Relaxed crystal structures

CaBe2As2 (P-3m1), relaxed in r2SCANh:
{"group": "P-3m1", "cell": {"a": 3.874, "c": 6.781}, "sites": [["Ca", "1a", 0, 0, 0], ["Be", "2d", "1/3", "2/3", 0.6236], ["As", "2d", "1/3", "2/3", 0.2809]]}

CaAu2O2 (I41/amd), relaxed in r2SCAN+rVV10:
{"group": "I4_1/amd", "origin": 2, "cell": {"a": 5.679, "c": 9.909}, "sites": [["Ca", "4a", 0, 0.75, 0.125], ["Au", "8d", 0, 0, 0.5], ["O", "8e", 0, 0.25, 0.6488]]}

CaBe2Te2 (R-3m), relaxed in r2SCAN+rVV10:
{"group": "R-3m", "cell": {"a": 4.069, "c": 24.622}, "sites": [["Ca", "3a", 0, 0, 0], ["Be", "6c", 0, 0, 0.4578], ["Te", "6c", 0, 0, 0.248]]}

CaBe2As2 (Pnma), relaxed in r2SCAN+rVV10:
{"group": "Pnma", "cell": {"a": 9.132, "b": 3.783, "c": 9.84}, "sites": [["Ca", "4c", 0.2481, 0.25, 0.3179], ["Be", "4c", 0.0476, 0.25, 0.607], ["Be", "4c", 0.0896, 0.25, 0.0483], ["As", "4c", 0.4803, 0.25, 0.6664], ["As", "4c", 0.3405, 0.25, 0.0359]]}
